Relaxed structures: Pnma NiSi(011) on Pmn21 Ag3PS4(110)

2 cells of NiSi(011) on 1 of Ag3PS4(110), with [01-1] along [001]; the film is strained by +0.0% and −0.1% in the plane and +0.2% along its normal. The learned potential PET-MAD placed the film on the substrate, for up to three pairs of terminations. DFT then relaxed up to 6 Å on each side of the interface, with the rest of the substrate held and the rest of the film rigid, and the same atoms of each slab alone.

The interface (30 Ag, 40 Ni, 10 P, 40 S and 40 Si atoms), relaxed in r2SCAN+rVV10:
160
Lattice="6.4887 0 0 0 10.2028 0 0 0 51.84" pbc="T T F"
S 2.796 2.796 6.549
Ag 0.504 3.482 7.146
S 5.881 5.704 7.053
Ag 3.563 4.923 7.556
S 2.809 9.901 7.576
S 5.54 1.504 7.864
P 3.485 1.573 8.038
Ag 0.564 9.786 8.559
P 0.024 6.141 8.945
S 2.07 6.284 9.004
S 5.683 7.964 9.444
Ag 3.175 8.554 9.605
Ag 0.364 2.407 9.93
S 2.875 2.144 9.954
S 5.83 4.733 10.297
Ag 3.256 4.637 10.579
Ag 6.468 8.892 11.642
Ag 3.581 0.639 12.003
S 6.021 1.161 12.047
S 2.545 8.57 11.997
Ag 0.337 5.295 12.494
S 2.776 5.39 13.01
P 3.411 7.319 13.376
S 5.451 7.331 13.363
P 0.167 1.714 13.932
S 2.207 1.702 13.945
S 6.021 3.643 14.298
Ag 3.581 3.738 14.814
S 5.789 0.463 15.311
S 2.776 7.871 15.26
Ag 0.337 8.394 15.305
Ag 3.223 0.141 15.666
Ag 6.468 4.287 16.719
S 2.545 3.965 17.074
Ag 3.581 6.236 17.08
S 6.021 6.759 17.125
Ag 0.337 0.69 17.571
S 2.776 0.785 18.087
S 5.451 2.725 18.44
P 3.411 2.714 18.453
P 0.167 7.311 19.009
S 2.207 7.3 19.022
S 6.021 9.24 19.375
Ag 3.581 9.335 19.891
S 2.776 3.266 20.337
Ag 0.337 3.789 20.382
S 5.789 6.06 20.388
Ag 3.223 5.738 20.743
Ag 6.468 9.884 21.796
Ag 3.581 1.631 22.157
S 6.021 2.154 22.202
S 2.545 9.562 22.151
Ag 0.337 6.287 22.648
S 2.776 6.382 23.164
P 3.411 8.311 23.53
S 5.451 8.323 23.518
P 0.167 2.706 24.086
S 2.207 2.694 24.099
S 6.021 4.635 24.453
Ag 3.581 4.73 24.968
S 2.776 8.864 25.415
S 5.789 1.455 25.465
Ag 0.337 9.386 25.459
Ag 3.153 1.141 25.904
Ag 0.001 5.197 26.868
S 2.545 4.886 27.22
S 6.042 7.66 27.172
Ag 3.564 7.206 27.283
Ag 0.376 1.523 27.735
S 2.806 1.646 28.412
P 3.408 3.591 28.555
S 5.443 3.667 28.583
P 0.198 8.449 28.968
S 2.242 8.559 29.033
S 5.829 10.171 29.463
S 2.49 4.352 30.348
S 5.861 7.014 30.343
Ag 6.208 4.522 30.835
Ag 3.011 6.758 30.774
Ag 2.642 0.663 31.068
Si 6.222 2.56 32.319
Si 2.975 3.374 32.297
Si 6.214 7.83 32.362
Si 2.987 8.637 32.36
Ni 4.27 1.721 33.081
Ni 0.988 4.302 33.156
Ni 4.231 6.896 33.183
Ni 1.04 9.454 33.151
Ni 1.657 1.81 33.316
Ni 4.903 4.246 33.306
Ni 1.668 6.953 33.327
Ni 4.895 9.372 33.383
Si 2.948 5.212 34.006
Si 6.196 5.974 34.01
Si 2.971 0.141 34.142
Si 6.208 0.851 34.081
Si 4.691 2.712 35.067
Si 1.43 3.353 35.108
Si 4.68 7.827 35.142
Si 1.456 8.47 35.109
Ni 6.008 4.368 35.835
Ni 2.768 6.809 35.848
Ni 2.762 1.729 35.857
Ni 6.014 9.468 35.867
Ni 0.066 1.803 36.215
Ni 3.325 4.279 36.157
Ni 0.084 6.896 36.168
Ni 3.32 9.388 36.252
Si 1.388 0.149 36.984
Si 4.637 0.848 36.982
Si 1.401 5.236 36.966
Si 4.646 5.934 36.97
Si 3.005 2.681 37.938
Si 6.252 3.401 37.937
Si 3.005 7.782 37.938
Si 6.252 8.502 37.937
Ni 1.062 1.725 38.72
Ni 4.311 4.352 38.717
Ni 1.062 6.826 38.72
Ni 4.311 9.454 38.717
Ni 4.887 1.809 39.066
Ni 1.639 4.28 39.069
Ni 4.887 6.91 39.066
Ni 1.639 9.381 39.069
Si 6.185 0.133 39.849
Si 2.946 0.851 39.846
Si 6.185 5.234 39.849
Si 2.946 5.952 39.846
Si 1.333 2.69 40.787
Si 4.576 3.396 40.786
Si 1.333 7.791 40.787
Si 4.576 8.497 40.786
Ni 5.892 1.742 41.571
Ni 2.648 4.345 41.573
Ni 5.892 6.843 41.571
Ni 2.648 9.446 41.573
Ni 3.218 1.819 41.902
Ni 6.461 4.264 41.903
Ni 3.218 6.921 41.902
Ni 6.461 9.366 41.903
Si 4.531 0.153 42.636
Si 1.284 0.831 42.634
Si 4.531 5.255 42.636
Si 1.284 5.933 42.634
Si 6.301 2.699 43.698
Si 3.056 3.388 43.698
Si 6.301 7.8 43.698
Si 3.056 8.489 43.698
Ni 4.366 1.698 44.381
Ni 1.122 4.389 44.379
Ni 4.366 6.8 44.381
Ni 1.122 9.491 44.379
Ni 1.756 1.769 44.616
Ni 4.999 4.316 44.62
Ni 1.756 6.87 44.616
Ni 4.999 9.417 44.62
Si 6.292 0.896 45.348
Si 6.292 5.997 45.348
Si 3.048 0.089 45.351
Si 3.048 5.19 45.351

The strained slab of Pnma NiSi(011) alone (40 Ni and 40 Si atoms), relaxed in r2SCAN+rVV10:
80
Lattice="6.4887 0 0 0 10.2028 0 0 0 26.88" pbc="T T F"
Si 6.189 2.629 6.886
Si 2.944 3.433 6.886
Si 6.189 7.731 6.886
Si 2.944 8.534 6.886
Ni 4.245 1.759 7.681
Ni 1 4.303 7.682
Ni 4.245 6.861 7.681
Ni 1 9.405 7.682
Ni 1.637 1.821 7.91
Ni 4.881 4.241 7.908
Ni 1.637 6.923 7.91
Ni 4.881 9.342 7.908
Si 2.948 0.129 8.606
Si 6.191 0.832 8.605
Si 2.948 5.23 8.606
Si 6.191 5.933 8.605
Si 4.706 2.702 9.649
Si 1.463 3.361 9.649
Si 4.706 7.804 9.649
Si 1.463 8.462 9.649
Ni 2.78 1.709 10.417
Ni 6.024 4.353 10.417
Ni 2.78 6.81 10.417
Ni 6.024 9.455 10.417
Ni 0.102 1.786 10.741
Ni 3.346 4.276 10.742
Ni 0.102 6.888 10.741
Ni 3.346 9.377 10.742
Si 1.416 0.125 11.523
Si 4.66 0.837 11.522
Si 1.416 5.226 11.523
Si 4.66 5.938 11.522
Si 3.049 2.671 12.488
Si 6.296 3.391 12.486
Si 3.049 7.772 12.488
Si 6.296 8.492 12.486
Ni 1.106 1.716 13.269
Ni 4.356 4.343 13.266
Ni 1.106 6.817 13.269
Ni 4.356 9.444 13.266
Ni 4.932 1.799 13.615
Ni 1.683 4.27 13.619
Ni 4.932 6.901 13.615
Ni 1.683 9.372 13.619
Si 6.23 0.123 14.398
Si 2.99 0.842 14.396
Si 6.23 5.225 14.398
Si 2.99 5.943 14.396
Si 1.378 2.68 15.336
Si 4.62 3.386 15.336
Si 1.378 7.782 15.336
Si 4.62 8.488 15.336
Ni 5.936 1.733 16.12
Ni 2.693 4.335 16.122
Ni 5.936 6.834 16.12
Ni 2.693 9.437 16.122
Ni 3.262 1.81 16.452
Ni 0.017 4.255 16.452
Ni 3.262 6.911 16.452
Ni 0.017 9.356 16.452
Si 4.576 0.144 17.186
Si 1.329 0.822 17.183
Si 4.576 5.245 17.186
Si 1.329 5.923 17.183
Si 6.345 2.689 18.247
Si 3.101 3.378 18.248
Si 6.345 7.791 18.247
Si 3.101 8.479 18.248
Ni 4.411 1.689 18.93
Ni 1.167 4.38 18.928
Ni 4.411 6.79 18.93
Ni 1.167 9.481 18.928
Ni 1.801 1.76 19.166
Ni 5.044 4.306 19.169
Ni 1.801 6.861 19.166
Ni 5.044 9.408 19.169
Si 3.092 0.079 19.9
Si 6.337 0.887 19.898
Si 3.092 5.181 19.9
Si 6.337 5.988 19.898
